Relaxed structures: Fe9Ge

Films of Fe9Ge with (010) faces were cut to different thicknesses. Each has the bulk's composition, and bare surfaces. The in-plane lattice was held at the bulk's, and all atoms relaxed.

Fe9Ge (C2/m), spin-polarized, relaxed in r2SCAN:
{"group": "C2/m", "cell": {"a": 12.197, "b": 4.039, "c": 4.972, "beta": 105.88}, "sites": [["Fe", "2a", 0, 0, 0], ["Fe", "4i", 0.0987, 0.5, 0.8931], ["Fe", "4i", 0.1025, 0.5, 0.3935], ["Fe", "4i", 0.1991, 0, 0.3002], ["Fe", "4i", 0.2025, 0, 0.8046], ["Ge", "2c", 0, 0, 0.5]]}

The (010) surface of Fe9Ge (C2/m), 4.0 Å film, spin-polarized, relaxed in r2SCAN:
20
Lattice="11.8485 0.0107 0 -0.6915 4.9252 0 0 0 14.9836" pbc="T T F"
Ge 5.924 0.005 6.028
Fe 1.076 0.767 6.301
Fe 10.081 4.169 6.301
Fe 7.989 1.856 6.467
Fe 3.168 3.079 6.467
Fe 10.489 1.68 6.61
Fe 5.579 2.468 6.627
Fe 0.668 3.256 6.61
Fe 3.596 0.677 6.703
Fe 7.561 4.259 6.703
Fe 1.982 1.791 8.28
Fe 9.175 3.145 8.28
Fe 0 0 8.356
Fe 6.938 0.798 8.374
Fe 4.219 4.137 8.374
Fe 9.438 0.622 8.517
Fe 1.719 4.314 8.517
Fe 4.502 1.701 8.682
Fe 6.655 3.235 8.682
Ge -0.346 2.463 8.955

The (010) surface of Fe9Ge (C2/m), 4.0 Å film, spin-polarized, relaxed in PBEsol:
20
Lattice="11.5915 0.0008 0 -0.6805 4.8212 0 0 0 14.9836" pbc="T T F"
Ge 5.796 0 6.147
Fe 1.055 0.915 6.432
Fe 9.856 3.907 6.432
Fe 7.839 1.891 6.489
Fe 3.072 2.931 6.489
Fe 3.433 0.519 6.624
Fe 10.261 1.496 6.618
Fe 5.455 2.411 6.627
Fe 0.65 3.326 6.618
Fe 7.478 4.303 6.624
Fe 0 0 8.356
Fe 6.786 0.916 8.366
Fe 2.023 1.892 8.36
Fe 8.888 2.93 8.36
Fe 4.125 3.906 8.366
Fe 9.207 0.521 8.494
Fe 1.704 4.301 8.494
Fe 4.4 1.496 8.552
Fe 6.511 3.326 8.552
Ge -0.34 2.411 8.836

The (010) surface of Fe9Ge (C2/m), 6.0 Å film, spin-polarized, relaxed in r2SCAN:
30
Lattice="11.8485 0.0107 0 -0.6915 4.9252 0 0 0 16.9671" pbc="T T F"
Ge 5.924 0.005 6.316
Fe 10.4 1.365 6.426
Fe 0.757 3.571 6.426
Fe 3.456 0.605 6.496
Fe 1.025 1.077 6.519
Fe 7.975 1.886 6.493
Fe 5.579 2.468 6.496
Fe 3.182 3.05 6.493
Fe 10.132 3.859 6.519
Fe 7.701 4.331 6.496
Fe 0 0 8.484
Fe 9.407 0.433 8.484
Fe 6.967 0.958 8.484
Fe 4.551 1.507 8.484
Fe 2.119 2.047 8.484
Ge -0.346 2.463 8.484
Fe 9.038 2.889 8.484
Fe 6.606 3.429 8.484
Fe 4.19 3.978 8.484
Fe 1.75 4.503 8.484
Fe 1.025 1.077 10.448
Fe 10.132 3.859 10.448
Fe 3.456 0.605 10.471
Fe 10.4 1.365 10.541
Fe 7.975 1.886 10.474
Fe 5.579 2.468 10.471
Fe 3.182 3.05 10.474
Fe 0.757 3.571 10.541
Fe 7.701 4.331 10.471
Ge 5.924 0.005 10.651

The (010) surface of Fe9Ge (C2/m), 6.0 Å film, spin-polarized, relaxed in PBEsol:
30
Lattice="11.5915 0.0008 0 -0.6805 4.8212 0 0 0 16.9671" pbc="T T F"
Ge 5.796 0 6.284
Fe 3.399 0.612 6.507
Fe 1.035 1.069 6.548
Fe 10.175 1.321 6.511
Fe 7.808 1.804 6.52
Fe 5.455 2.411 6.515
Fe 3.103 3.018 6.52
Fe 0.736 3.501 6.511
Fe 9.876 3.753 6.548
Fe 7.512 4.21 6.507
Fe 0 0 8.484
Fe 9.182 0.385 8.484
Fe 6.798 0.916 8.484
Fe 4.445 1.49 8.484
Fe 2.089 2.024 8.484
Ge -0.34 2.411 8.484
Fe 8.822 2.798 8.484
Fe 6.466 3.332 8.484
Fe 4.113 3.906 8.484
Fe 1.729 4.437 8.484
Fe 1.035 1.069 10.419
Fe 7.808 1.804 10.447
Fe 3.103 3.018 10.447
Fe 9.876 3.753 10.419
Fe 3.399 0.612 10.46
Fe 10.175 1.321 10.456
Fe 5.455 2.411 10.452
Fe 0.736 3.501 10.456
Fe 7.512 4.21 10.46
Ge 5.796 0 10.683

The (010) surface of Fe9Ge (C2/m), 7.9 Å film, spin-polarized, relaxed in r2SCAN:
40
Lattice="11.8485 0.0107 0 -0.6915 4.9252 0 0 0 18.9507" pbc="T T F"
Ge 5.924 0.005 6.281
Fe 10.4 1.382 6.394
Fe 0.757 3.554 6.394
Fe 3.467 0.584 6.501
Fe 1.028 1.062 6.48
Fe 7.97 1.905 6.465
Fe 5.579 2.468 6.518
Fe 3.187 3.03 6.465
Fe 10.129 3.874 6.48
Fe 7.69 4.352 6.501
Fe 0 0 8.422
Fe 2.122 1.989 8.439
Fe 9.035 2.946 8.439
Fe 9.413 0.487 8.452
Fe 6.979 1.004 8.457
Fe 4.551 1.473 8.492
Ge -0.346 2.463 8.458
Fe 6.607 3.462 8.492
Fe 4.178 3.932 8.457
Fe 1.744 4.449 8.452
Ge 5.924 0.005 10.492
Fe 3.457 0.478 10.511
Fe 1.028 0.995 10.459
Fe 10.448 1.475 10.493
Fe 8.014 1.991 10.499
Fe 5.579 2.468 10.529
Fe 3.143 2.944 10.499
Fe 0.709 3.461 10.493
Fe 10.129 3.941 10.459
Fe 7.7 4.457 10.511
Fe 0 0 12.433
Fe 2.112 1.884 12.45
Fe 9.045 3.052 12.45
Fe 9.457 0.573 12.486
Fe 4.55 1.406 12.471
Fe 6.607 3.53 12.471
Fe 1.7 4.363 12.486
Fe 7.027 1.097 12.557
Fe 4.13 3.839 12.557
Ge -0.346 2.463 12.67

The (010) surface of Fe9Ge (C2/m), 7.9 Å film, spin-polarized, relaxed in PBEsol:
40
Lattice="11.5915 0.0008 0 -0.6805 4.8212 0 0 0 18.9507" pbc="T T F"
Ge 5.796 0 6.312
Fe 3.4 0.556 6.534
Fe 1.041 1.027 6.521
Fe 10.182 1.364 6.5
Fe 7.819 1.861 6.518
Fe 3.092 2.961 6.518
Fe 0.729 3.458 6.5
Fe 9.87 3.795 6.521
Fe 7.511 4.266 6.534
Fe 5.455 2.411 6.561
Fe 0 0 8.439
Fe 9.208 0.471 8.483
Fe 6.832 0.977 8.461
Fe 4.442 1.439 8.504
Fe 2.081 1.939 8.46
Ge -0.34 2.411 8.49
Fe 8.83 2.883 8.46
Fe 6.469 3.383 8.504
Fe 4.079 3.845 8.461
Fe 1.703 4.351 8.483
Fe 1.013 0.972 10.447
Fe 9.898 3.85 10.447
Ge 5.796 0 10.46
Fe 3.374 0.472 10.491
Fe 10.215 1.435 10.49
Fe 7.839 1.94 10.468
Fe 5.455 2.411 10.512
Fe 3.072 2.882 10.468
Fe 0.696 3.387 10.49
Fe 7.537 4.35 10.491
Fe 0 0 12.39
Fe 9.228 0.551 12.433
Fe 4.414 1.384 12.43
Fe 2.055 1.855 12.416
Fe 8.856 2.968 12.416
Fe 6.497 3.438 12.43
Fe 1.683 4.271 12.433
Fe 6.865 1.048 12.451
Fe 4.046 3.774 12.451
Ge -0.34 2.411 12.639
